Relaxed structures: Si0.53125Ge0.34375Sn0.125/Si0.03125Ge0.96875 on Si0.5Ge0.5(110)

Each layer is strained to the substrate's lattice, and an alloy is one quasirandom cell.

Bulk Si0.53125Ge0.34375Sn0.125, strained in its (110) plane (11 Ge, 17 Si and 4 Sn atoms), relaxed in r2SCAN+rVV10:
32
Lattice="7.8362 0 0 0 11.082 0 0 0 8.0495" pbc="T T T"
Ge 3.982 0.031 1.04
Ge 5.839 4.177 1.049
Si 0.004 5.515 1.044
Si 3.901 5.566 1.039
Si 5.855 9.605 1.03
Si 1.979 4.289 1.101
Ge 1.974 9.74 1.124
Ge 7.768 11.055 1.06
Ge 7.799 1.535 2.922
Si 5.841 8.196 2.892
Si 3.953 1.456 3.002
Si 5.832 2.839 3.028
Ge 2.005 2.867 2.987
Ge 0.008 6.913 3.006
Si 3.924 6.888 2.987
Si 2.015 8.282 3.021
Si 1.969 4.274 4.937
Si 2.081 9.676 4.892
Sn 0.066 0.052 4.994
Ge 3.872 0.109 4.985
Si 5.861 4.155 4.985
Si 7.798 5.518 4.993
Si 3.955 5.563 4.994
Sn 5.782 9.506 5.036
Si 3.982 1.325 7.049
Ge 5.825 2.818 7.028
Sn 2 8.301 7.023
Sn 1.994 2.87 7.072
Si 4.005 6.763 7.07
Ge 7.753 6.782 7.057
Ge 7.757 1.393 7.156
Si 5.837 8.173 7.191

A superlattice of the two layers (84 Ge, 36 Si and 8 Sn atoms), relaxed in r2SCAN:
128
Lattice="7.8362 0 0 0 11.082 0 0 0 32.2015" pbc="T T T"
Si 1.974 4.21 0.96
Ge 5.861 4.219 1.043
Si 0.039 5.528 1.029
Si 3.879 5.555 1.013
Si 5.869 9.68 1.039
Ge 7.812 11.069 1.013
Ge 3.949 0.018 1.088
Ge 1.974 9.677 1.067
Si 5.843 8.169 2.829
Ge 7.816 1.552 2.876
Ge 2.011 2.89 2.938
Si 3.942 1.468 3.007
Si 5.835 2.846 3.002
Ge 0.023 6.896 3.002
Si 3.915 6.859 2.97
Si 2.019 8.264 2.997
Sn 0.061 0.047 4.942
Si 1.973 4.283 4.897
Si 2.086 9.681 4.851
Ge 3.884 0.105 4.971
Si 5.865 4.142 4.968
Si 7.796 5.51 4.981
Si 3.965 5.558 4.98
Sn 5.783 9.483 4.981
Si 3.986 1.314 7.029
Ge 5.828 2.806 7.004
Sn 1.996 2.856 7.023
Si 4.007 6.762 7.046
Ge 7.753 6.781 7.032
Sn 2.002 8.3 6.982
Ge 7.757 1.376 7.122
Si 5.838 8.172 7.154
Si 5.856 9.599 9.045
Ge 3.983 0.022 9.061
Ge 5.844 4.171 9.066
Si 1.98 4.274 9.108
Si 0.009 5.507 9.057
Si 3.901 5.556 9.055
Ge 1.977 9.73 9.14
Ge 7.77 11.047 9.09
Si 5.84 8.187 10.901
Si 3.955 1.45 11.012
Ge 7.799 1.521 10.964
Si 5.833 2.829 11.041
Ge 2.005 2.855 11.001
Ge 0.008 6.905 11.011
Si 3.923 6.879 10.999
Si 2.014 8.274 11.036
Si 1.969 4.268 12.948
Si 2.084 9.67 12.904
Ge 3.874 0.102 12.986
Si 5.863 4.144 12.993
Si 7.798 5.503 12.984
Si 3.957 5.553 13
Sn 5.78 9.498 13.046
Sn 0.068 0.043 13.053
Si 3.974 1.324 15.038
Ge 5.826 2.798 15.027
Ge 7.755 6.784 15.023
Sn 2 8.295 15.036
Sn 1.989 2.865 15.084
Si 4.002 6.756 15.065
Ge 7.758 1.381 15.235
Si 5.839 8.146 15.189
Ge 3.955 0.022 17.057
Ge 5.853 4.106 17.109
Ge 7.803 5.534 17.118
Ge 3.939 5.564 17.133
Ge 5.89 9.625 17.097
Ge 1.934 9.772 17.162
Si 7.789 11.073 17.155
Ge 1.967 4.219 17.254
Ge 7.812 1.334 19.134
Ge 3.932 1.361 19.109
Ge 5.878 2.772 19.139
Ge 7.817 6.935 19.118
Ge 3.926 6.953 19.131
Ge 1.949 8.345 19.137
Ge 1.949 2.744 19.165
Ge 5.876 8.355 19.17
Ge 3.91 0.014 21.145
Ge 5.878 4.155 21.146
Ge 0.005 5.56 21.137
Ge 3.906 5.557 21.14
Ge 0.001 0.019 21.181
Ge 1.951 4.127 21.169
Ge 1.952 9.684 21.167
Ge 5.876 9.705 21.182
Ge 3.914 1.385 23.164
Ge 7.834 1.367 23.208
Ge 1.952 2.788 23.196
Ge 5.879 2.79 23.169
Ge -0.001 6.916 23.167
Ge 3.913 6.922 23.17
Ge 1.953 8.331 23.184
Ge 5.877 8.328 23.183
Ge 3.918 0.02 25.184
Si 7.833 0.015 25.18
Ge 1.96 4.157 25.2
Ge 5.873 4.153 25.187
Ge 3.917 5.564 25.191
Ge 7.834 5.56 25.192
Ge 1.931 9.717 25.19
Ge 5.902 9.712 25.191
Ge 3.918 1.381 27.207
Ge 7.835 1.361 27.154
Ge 1.953 2.784 27.203
Ge 5.882 2.785 27.199
Ge 0 6.924 27.213
Ge 3.917 6.933 27.205
Ge 1.955 8.341 27.202
Ge 5.881 8.337 27.205
Ge 3.92 0.02 29.23
Ge 7.835 0.026 29.187
Ge 1.956 4.146 29.222
Ge 5.881 4.149 29.221
Ge 0 5.567 29.238
Ge 3.919 5.562 29.226
Ge 1.956 9.695 29.222
Ge 5.881 9.693 29.222
Ge 7.834 1.371 31.209
Ge 1.96 2.791 31.247
Ge 5.88 2.799 31.25
Ge 1.96 8.334 31.237
Ge 3.924 1.378 31.256
Ge 3.923 6.925 31.256
Ge 7.834 6.915 31.278
Ge 5.879 8.352 31.254
